Relaxed surfaces of C3OF2 (P21/c)

Miller indices refer to the conventional cell with roughly a = 6.5 Å, b = 5.4 Å, c = 8.8 Å, beta = 106.9°. A slab's termination, or an adsorbate's site, needn't be the most stable one. Unless it was free, the lattice is the bulk crystal's, which may come from another functional.

A (100) slab (24 C, 16 F and 8 O atoms), relaxed in r2SCAN+rVV10:
48
Lattice="5.1606 0 0 0 8.63 0 0 0 24.4426" pbc="T T F"
F 4.64 0.583 6.497
F 3.101 4.898 6.497
F 0.908 3.366 7.176
F 1.673 7.681 7.176
C 4.927 0.268 7.742
C 2.814 4.583 7.742
C 1.746 3.844 8.072
C 0.835 8.159 8.072
O 2.983 1.368 8.475
O 4.758 5.683 8.475
C 3.985 0.74 8.768
C 3.756 5.055 8.768
C 1.444 3.5 9.475
C 1.137 7.815 9.475
O 0.443 2.871 9.768
O 2.138 7.186 9.768
C 4.283 0.393 10.171
C 3.458 4.708 10.171
C 2.387 3.973 10.503
C 0.193 8.288 10.503
F 3.436 0.863 11.064
F 4.305 5.178 11.064
F 2.102 3.658 11.748
F 0.479 7.973 11.748
F 4.682 2.794 12.695
F 3.059 7.109 12.695
F 1.724 1.274 13.379
F 0.856 5.589 13.379
C 4.967 2.479 13.94
C 2.774 6.794 13.94
C 0.877 1.744 14.271
C 1.703 6.059 14.271
O 3.023 3.581 14.675
O 4.718 7.896 14.675
C 4.024 2.953 14.967
C 3.717 7.268 14.967
C 1.176 1.397 15.674
C 1.405 5.712 15.674
O 2.177 0.769 15.968
O 0.403 5.084 15.968
C 4.326 2.608 16.371
C 3.415 6.923 16.371
C 0.233 1.869 16.701
C 2.347 6.184 16.701
F 3.488 3.086 17.267
F 4.253 7.401 17.267
F 0.521 1.554 17.946
F 2.059 5.869 17.946

A (20-1) slab (48 C, 32 F and 16 O atoms), relaxed in r2SCAN+rVV10:
96
Lattice="5.1606 0 0 0 16.3379 0 0 0 28.7977" pbc="T T F"
F 1.647 7.95 6.494
F 4.574 9.563 6.521
C 0.813 7.984 7.512
C 4.886 8.768 7.523
F 3.088 13.505 8.144
F 0.892 11.832 8.19
O 2.148 6.413 8.642
C 1.152 7.108 8.656
C 3.966 8.78 8.673
O 2.96 9.467 8.673
C 1.731 11.933 9.201
C 2.8 12.74 9.176
F 4.645 1.176 9.716
C 0.235 7.136 9.813
C 4.304 7.915 9.818
F 1.675 15.833 9.774
C 3.743 12.784 10.305
O 4.746 13.474 10.27
O 0.426 10.389 10.398
C 1.427 11.081 10.368
C 4.929 0.414 10.751
F 0.561 6.37 10.831
F 3.475 7.979 10.839
C 0.834 15.941 10.782
F 3.168 5.142 11.305
F 0.949 3.5 11.359
C 2.372 11.126 11.498
C 3.444 11.93 11.471
O 2.982 1.158 11.838
C 3.984 0.467 11.878
O 2.133 14.402 11.992
C 1.133 15.095 11.955
C 1.773 3.616 12.379
C 2.852 4.412 12.353
F 2.088 10.358 12.528
F 4.293 12.022 12.473
C 4.278 15.956 13.049
F 1.717 7.526 13.117
F 4.667 9.181 13.071
C 0.185 15.148 13.081
C 3.775 4.479 13.499
O 4.773 5.176 13.478
O 0.447 2.094 13.582
C 1.451 2.782 13.554
F 3.426 16.054 14.049
C 0.879 7.624 14.129
C 4.965 8.425 14.106
F 0.464 14.382 14.115
C 2.385 2.834 14.691
C 3.46 3.635 14.669
F 0.846 11.543 14.748
F 3.044 13.215 14.683
C 4.032 8.477 15.244
O 3.027 9.165 15.216
O 2.193 6.082 15.32
C 1.194 6.78 15.298
F 2.087 2.077 15.726
F 4.297 3.733 15.681
C 1.697 11.641 15.749
C 2.766 12.449 15.716
F 4.668 0.901 16.27
F 1.713 15.575 16.324
C 0.271 6.847 16.444
C 4.354 7.643 16.419
C 3.713 12.502 16.843
O 4.713 13.195 16.805
C 1.403 10.792 16.92
O 0.401 10.101 16.96
C 4.952 0.133 17.3
C 0.864 15.667 17.327
F 3.529 7.759 17.439
F 0.588 6.117 17.492
F 0.895 3.28 17.958
F 3.142 4.889 17.967
C 2.349 10.844 18.046
C 3.415 11.656 18.015
C 4.008 0.178 18.429
O 3.006 0.87 18.399
O 2.166 14.122 18.527
C 1.163 14.813 18.493
C 1.723 3.344 18.98
C 2.815 4.123 18.985
F 4.255 11.764 19.024
F 2.065 10.083 19.082
C 0.22 14.857 19.622
C 4.311 15.664 19.596
O 0.38 1.791 20.125
C 1.385 2.479 20.125
C 3.732 4.15 20.142
O 4.728 4.846 20.156
F 3.473 15.765 20.607
F 0.508 14.092 20.654
C 2.306 2.491 21.275
C 3.393 3.275 21.286
F 1.994 1.696 22.277
F 4.227 3.309 22.304

A (101) slab (36 C, 24 F and 12 O atoms), relaxed in r2SCAN+rVV10:
72
Lattice="5.1606 0 0 0 12.4161 0 0 0 28.9695" pbc="T T F"
F 4.542 11.716 6.567
F 1.612 10.71 7.837
C 4.863 12.046 7.799
O 2.942 0.989 7.95
C 0.79 11.56 8.415
C 3.941 0.555 8.488
F 3.117 7.931 8.664
C 1.128 11.928 9.803
C 4.276 0.914 9.884
C 2.828 8.265 9.904
F 0.922 6.926 10.007
O 4.775 9.578 10.009
O 2.131 11.504 10.346
C 0.202 0.424 10.498
F 3.434 1.73 10.483
C 1.76 7.783 10.553
C 3.771 9.177 10.57
F 4.741 4.22 10.747
F 0.503 0.721 11.745
C 1.458 8.169 11.945
C 4.989 4.529 12.003
C 3.472 9.563 11.963
F 1.749 3.214 12.124
O 3.024 5.818 12.087
O 0.459 7.762 12.509
F 4.321 10.408 12.512
C 2.4 9.086 12.61
C 0.885 4.045 12.669
C 4.022 5.423 12.661
F 3.051 0.454 13.004
F 2.113 9.42 13.85
C 1.159 4.42 14.071
C 4.298 5.803 14.061
C 2.783 0.791 14.247
O 4.732 2.109 14.322
F 0.857 11.896 14.37
O 2.151 4.014 14.648
F 3.438 6.643 14.599
C 0.203 5.331 14.722
C 1.717 0.32 14.909
C 3.739 1.702 14.899
F 4.694 9.118 15.119
F 0.471 5.668 15.966
C 1.442 0.7 16.308
C 3.466 2.077 16.3
C 4.981 9.453 16.359
F 1.74 8.131 16.457
O 3.039 10.777 16.46
F 4.329 2.909 16.845
O 0.444 0.304 16.883
C 2.409 1.594 16.966
C 0.892 8.976 17.007
C 4.039 10.369 17.024
F 3.084 5.401 17.224
F 2.161 1.902 18.223
C 1.191 9.361 18.4
C 4.34 10.756 18.416
F 0.854 4.392 18.486
C 2.782 5.698 18.471
O 4.712 7.035 18.624
O 2.195 8.96 18.961
F 3.503 11.612 18.963
C 1.696 5.208 19.085
C 0.248 10.274 19.066
C 3.708 6.61 19.167
F 0.537 10.608 20.305
C 1.36 5.568 20.481
C 3.37 6.978 20.555
O 0.362 5.134 21.02
F 4.192 7.829 21.133
C 2.282 6.492 21.17
F 1.962 6.823 22.402

A (10-2) slab (36 C, 24 F and 12 O atoms), relaxed in r2SCAN+rVV10:
72
Lattice="5.1606 0 0 0 13.1105 0 0 0 24.0928" pbc="T T F"
F 0.944 3.07 6.445
F 1.636 9.625 6.445
O 0.445 0.455 6.805
O 2.136 7.01 6.805
C 1.778 2.356 7.174
C 0.802 8.912 7.174
C 1.44 0.924 7.321
C 1.14 7.479 7.321
F 3.182 4.159 7.628
F 4.559 10.714 7.628
C 2.867 2.888 7.749
C 4.874 9.443 7.749
C 2.361 0.1 8.129
C 0.219 6.655 8.129
F 0.542 5.387 8.265
F 2.038 11.942 8.265
C 3.785 2.06 8.551
C 3.956 8.616 8.551
C 3.452 0.631 8.698
C 4.288 7.186 8.698
O 4.784 2.533 9.062
O 2.957 9.088 9.062
F 3.456 6.485 9.44
F 4.285 13.04 9.44
F 1.725 4.414 10.591
F 0.855 10.969 10.591
O 2.154 1.796 10.922
O 0.426 8.352 10.922
C 0.868 3.722 11.312
C 1.712 10.277 11.312
C 1.156 2.279 11.427
C 1.424 8.834 11.427
F 4.682 5.558 11.805
F 3.059 12.113 11.805
C 4.957 4.275 11.898
C 2.784 10.83 11.898
C 0.203 1.46 12.195
C 2.377 8.015 12.195
F 0.479 0.176 12.288
F 2.101 6.731 12.288
C 4.004 3.456 12.666
C 3.737 10.011 12.666
C 4.292 2.013 12.78
C 3.449 8.568 12.78
O 3.006 3.938 13.17
O 4.734 10.493 13.17
F 3.435 1.321 13.502
F 4.306 7.876 13.502
F 0.876 5.805 14.653
F 1.704 12.36 14.653
O 0.376 3.201 15.031
O 2.204 9.757 15.031
C 1.708 5.103 15.395
C 0.872 11.658 15.395
C 1.376 3.674 15.541
C 1.205 10.229 15.541
F 4.619 0.347 15.828
F 3.122 6.903 15.828
C 2.799 5.634 15.964
C 4.942 12.189 15.964
C 2.294 2.847 16.344
C 0.286 9.402 16.344
F 1.979 1.575 16.465
F 0.602 8.13 16.465
C 3.72 4.811 16.772
C 4.021 11.366 16.772
C 3.383 3.378 16.919
C 4.358 9.933 16.919
O 4.716 5.279 17.287
O 3.025 11.835 17.287
F 4.216 2.665 17.647
F 3.525 9.22 17.647

A (10-1) slab (24 C, 16 F and 8 O atoms), relaxed in r2SCAN+rVV10:
48
Lattice="5.1606 0 0 0 8.9658 0 0 0 25.9597" pbc="T T F"
F 1.652 6.997 6.47
F 4.584 8.498 7.084
C 0.816 6.66 7.431
C 4.891 7.39 7.726
O 2.143 4.779 7.91
C 1.149 5.427 8.175
C 3.967 6.983 8.798
O 2.96 7.623 9.044
C 0.228 5.031 9.26
F 0.932 1.067 9.399
C 4.3 5.759 9.549
F 3.149 2.617 9.946
F 0.546 3.94 9.922
C 1.756 0.804 10.391
F 3.465 5.444 10.518
C 2.834 1.555 10.656
O 0.43 7.914 10.957
C 1.434 8.565 11.182
C 3.758 1.2 11.748
O 4.756 1.858 11.98
C 2.369 8.199 12.259
F 1.704 4.236 12.456
C 3.444 8.953 12.529
F 2.076 7.113 12.943
F 4.656 5.795 13.017
C 0.864 3.955 13.431
F 4.284 8.672 13.503
C 4.95 4.709 13.701
O 2.176 2.084 13.98
C 1.178 2.742 14.212
C 4.014 4.343 14.778
O 3.01 4.994 15.003
C 0.254 2.387 15.303
F 0.885 7.464 15.441
C 4.336 3.139 15.569
F 3.127 0.002 16.037
F 0.569 1.325 16.014
C 1.72 7.149 16.411
F 3.512 2.875 16.561
C 2.808 7.877 16.699
O 0.38 5.285 16.916
C 1.387 5.925 17.161
C 3.73 7.481 17.784
O 4.723 8.129 18.05
C 2.311 5.518 18.234
C 3.396 6.248 18.529
F 2.004 4.41 18.876
F 4.232 5.911 19.49

A (11-1) slab (36 C, 24 F and 12 O atoms), relaxed in r2SCAN+rVV10:
72
Lattice="8.3323 0 0 2.9226 8.4761 0 0 0 26.0481" pbc="T T F"
F 5.134 3.563 6.563
O 7.167 5.223 7.194
F 9.751 6.569 7.687
C 5.367 3.841 7.825
O 4.101 6.384 7.756
C 6.48 4.786 8.088
C 3.572 7.305 8.342
C 10.434 7.472 8.347
F 3.638 2.48 8.595
C 4.639 3.313 8.819
C 6.932 0.026 8.982
F 5.626 0.219 8.985
F 5.668 8.132 9.068
C 4.366 8.317 9.072
C 6.726 5.135 9.506
C 0.858 0.855 9.725
C 7.726 1.019 9.728
F 7.718 5.969 9.734
C 4.901 3.653 10.225
O 7.189 1.938 10.323
F 1.543 1.744 10.415
F 1.844 4.759 10.415
C 6.005 4.59 10.495
O 4.223 3.198 11.131
O 3.858 6.404 11.053
C 2.088 4.997 11.688
O 9.238 7.618 11.675
F 6.537 7.712 11.71
F 6.24 4.837 11.771
C 3.197 5.932 11.96
C 5.769 0.028 12.305
C 4.301 0.146 12.366
F 8.725 3.594 12.451
C 9.714 4.434 12.677
F 7.864 0.886 12.982
C 6.557 1.05 13.021
C 3.715 1.154 13.028
F 2.408 1.319 13.066
C 3.481 6.246 13.371
F 4.47 7.086 13.597
C 5.971 2.058 13.682
C 4.503 2.176 13.743
C 1.666 4.748 14.088
F 6.658 2.968 14.338
F 6.955 5.843 14.277
O 3.957 3.063 14.374
C 2.774 5.684 14.36
O 8.972 7.482 14.917
O 9.337 4.276 14.995
F 0.396 0.46 15.633
F 3.019 5.921 15.633
C 7.189 6.09 15.553
O 3.083 0.266 15.725
C 8.294 7.027 15.823
C 2.546 1.185 16.32
C 1.082 1.349 16.323
F 5.477 4.711 16.314
C 6.469 5.545 16.542
C 8.829 2.363 16.976
F 7.527 2.549 16.98
F 4.646 1.985 17.063
C 3.34 2.178 17.066
C 8.555 7.367 17.229
F 9.556 8.2 17.453
C 2.761 3.209 17.701
C 1.29 3.376 17.706
C 6.715 5.894 17.96
C 7.828 6.839 18.223
O 9.093 4.296 18.292
F 3.444 4.111 18.361
O 6.028 5.457 18.854
F 8.061 7.118 19.485

A (11-2) slab (48 C, 32 F and 16 O atoms), relaxed in r2SCAN+rVV10 with the first 30 atoms held:
96
Lattice="8.3323 0 0 -0.2736 10.3413 0 0 0 27.0422" pbc="T T F"
C 2.084 5.607 10.806
F 4.498 8.218 11.822
C 1.37 5.458 11.93
C 3.493 7.374 11.917
F 0.365 4.614 12.025
F 6.97 7.418 12.901
O 0.681 9.147 12.905
F 3.655 0.232 13.037
C 2.778 7.225 13.04
O 6.354 0.175 13.072
C 1.657 6.269 13.125
C 5.79 1.231 13.295
C 4.322 1.341 13.281
F 2.406 2.664 13.436
C 3.715 2.519 13.478
F 7.866 2.317 13.607
C 6.557 2.462 13.564
C 4.482 3.751 13.747
C 5.951 3.641 13.762
C 0.009 9.054 13.917
F 6.617 4.749 14.005
O 3.918 4.807 13.971
C 7.221 8.098 14.002
O 0.985 6.176 14.137
F 3.029 7.904 14.141
F 1.575 0.368 15.018
C 6.506 7.949 15.126
C 0.297 9.864 15.112
F 5.501 7.104 15.22
C 7.914 9.716 16.236
O 7.104 4.129 6.535
F 5.053 2.378 6.567
O 4.06 5.416 6.647
F 1.374 5.521 6.56
C 3.518 6.482 6.848
C 2.047 6.618 6.817
C 1.452 7.802 7.03
F 0.143 7.954 6.995
C 4.297 7.709 7.118
F 5.606 7.561 7.155
C 3.701 8.888 7.339
C 2.23 9.023 7.327
C 6.428 4.051 7.535
C 5.307 3.085 7.643
F 4.389 9.982 7.606
O 1.681 10.082 7.562
F 7.691 5.741 8.629
C 6.691 4.89 8.726
C 4.587 2.962 8.768
F 3.575 2.121 8.871
F 1.834 4.925 9.707
O 3.864 6.669 9.702
C 5.975 4.754 9.85
O 0.906 7.987 9.85
F 6.542 8.111 9.773
C 4.864 3.792 9.949
C 7.23 9.2 10.032
C 0.367 9.055 10.068
F 5.612 0.214 10.224
C 6.921 0.046 10.252
F 2.461 10.092 10.414
C 1.158 10.265 10.364
C 7.715 1.253 10.55
C 0.847 1.109 10.586
C 3.202 6.567 10.719
O 7.172 2.323 10.763
F 1.532 2.198 10.861
F 6.22 5.454 10.943
O 4.192 3.709 10.963
O 6.087 1.272 16.079
F 3.771 9.878 16.09
F 0.454 2.818 16.167
O 3.144 2.682 16.304
C 6.792 8.758 16.329
C 2.604 3.756 16.507
C 1.14 3.905 16.455
F 7.583 5.259 16.618
C 0.554 5.09 16.676
C 3.397 4.959 16.817
F 4.705 4.783 16.875
C 2.816 6.149 17.029
C 1.345 6.302 16.979
C 5.426 1.167 17.096
C 4.302 0.22 17.188
O 0.812 7.369 17.195
F 0.104 0.069 17.325
F 3.503 7.231 17.311
O 6.125 8.667 17.339
F 6.729 2.822 18.189
C 3.583 0.086 18.312
C 5.723 1.975 18.293
F 2.298 9.594 18.409
C 5.004 1.85 19.417
C 3.871 0.897 19.515
O 3.209 0.804 20.524
F 5.252 2.567 20.493

A (012) slab (48 C, 32 F and 16 O atoms), relaxed in r2SCAN+rVV10 with the first 38 atoms held:
96
Lattice="6.5418 0 0 -2.8193 13.1551 0 0 0 27.7183" pbc="T T F"
F -0.7 10.34 11.043
C -0.284 3.842 11.159
F 0.849 5.844 11.531
C 2.528 8.792 11.54
F 0.709 3.085 11.578
O 3.868 12.429 11.609
C -1.693 9.757 11.683
C 2.596 8.456 12.835
F 3.013 1.972 12.94
O 3.577 5.783 12.909
C -1.624 9.42 12.979
F 0.054 12.368 12.988
C 4.006 1.215 13.359
C 1.118 13.032 13.387
F 1.604 7.873 13.475
C 3.799 8.732 13.645
O 5.277 3.153 13.742
F -0.56 9.655 13.717
C 5.209 1.939 13.815
C 2.236 12.224 13.903
F 1.464 4.508 14.002
O 2.168 11.011 13.976
C 3.646 5.432 14.073
F -0.7 6.291 14.243
C -0.215 1.131 14.331
C 3.439 12.948 14.359
F 0.849 1.795 14.73
C 2.528 4.743 14.74
O 3.868 8.38 14.809
F -2.11 12.191 14.778
C 4.849 5.708 14.883
C 2.596 4.407 16.035
O 3.577 1.734 16.109
F 0.194 11.078 16.14
C 4.917 5.372 16.178
F 0.054 8.319 16.188
C 1.187 10.321 16.559
F 1.604 3.824 16.675
O 5.797 0.703 6.569
C 6.012 0.339 7.703
F 1.652 1.283 7.666
F 1.041 12.499 7.891
C 0.76 0.63 8.38
C 2.183 12.757 8.495
C 0.99 0.265 9.65
F 3.026 6.046 9.718
O 3.568 9.855 9.715
F 2.869 3.297 9.776
C 2.414 12.41 9.767
C 3.937 3.955 10.189
C 4.011 5.292 10.155
F 2.126 0.525 10.269
C 3.684 12.726 10.443
O -1.235 7.216 10.547
F 1.514 11.797 10.511
C 5.219 6.009 10.614
C 5.046 3.135 10.707
O 4.966 1.92 10.76
F 1.463 8.559 10.803
C 3.643 9.488 10.869
C -0.21 5.182 11.13
C 1.114 8.982 16.588
C 3.796 4.692 16.848
F -0.559 5.608 16.913
C 2.399 11.035 17.008
O 2.468 12.25 16.956
C 2.235 8.166 17.091
F 1.493 0.455 17.244
O 2.159 6.954 17.155
C 3.667 1.398 17.279
F 5.851 2.291 17.406
C 3.441 8.883 17.545
C 3.515 10.219 17.514
F -1.96 10.874 17.926
C 2.573 0.695 17.965
O 3.855 4.362 18.018
F 4.427 8.124 17.974
C 4.875 1.694 18.068
C 2.67 0.337 19.253
F 0.125 7.03 19.267
C 4.976 1.352 19.36
F 0.036 4.28 19.358
C 1.123 6.303 19.73
C 1.079 4.964 19.775
F -1.121 12.875 19.886
C 3.886 0.626 20.054
F 6.055 1.591 20.07
O 2.359 8.271 20.086
C 2.311 7.06 20.178
C 2.212 4.172 20.3
O 2.171 2.962 20.358
C 3.436 6.271 20.716
C 3.394 4.932 20.764
F 4.49 6.957 21.114
O 3.992 0.264 21.203
F 4.401 4.21 21.206
